Relaxed crystal structures

ScZrOsIr (F-43m), relaxed in r2SCAN:
{"group": "F-43m", "cell": {"a": 6.49}, "sites": [["Sc", "4a", 0, 0, 0], ["Zr", "4b", 0.5, 0.5, 0.5], ["Os", "4c", 0.25, 0.25, 0.25], ["Ir", "4d", 0.75, 0.75, 0.75]]}
